Relaxed surfaces of AgCuI2 (I-42d)

Miller indices refer to the conventional cell with roughly a = 6.3 Å, c = 12.5 Å. A slab's termination, or an adsorbate's site, needn't be the most stable one. Unless it was free, the lattice is the bulk crystal's, which may come from another functional.

A (110) slab with CO added as an adsorbate (Ag4CCu4I8O), relaxed in r2SCAN with the first 8 atoms held:
18
Lattice="7.6245 0 0 -2.3216 7.2624 0 0 0 21.4269" pbc="T T F"
I 2.893 6.183 5.777
I -0.057 2.516 6.041
Cu 7.148 0.139 6.82
Ag 1.899 4.059 7.388
I -0.972 6.257 8.211
Ag 1.894 7.145 8.185
Cu -0.788 3.626 8.257
I 4.207 2.77 8.508
I 0.398 2.778 10.425
Cu 3.067 3.605 10.684
I 2.793 6.232 10.726
Ag -2.08 7.133 10.679
Ag 5.814 4.15 11.62
I 3.849 2.571 12.908
Cu 1.659 7.18 12.957
I -0.857 6.396 13.079
C 2.615 6.611 14.403
O 3.181 6.273 15.324
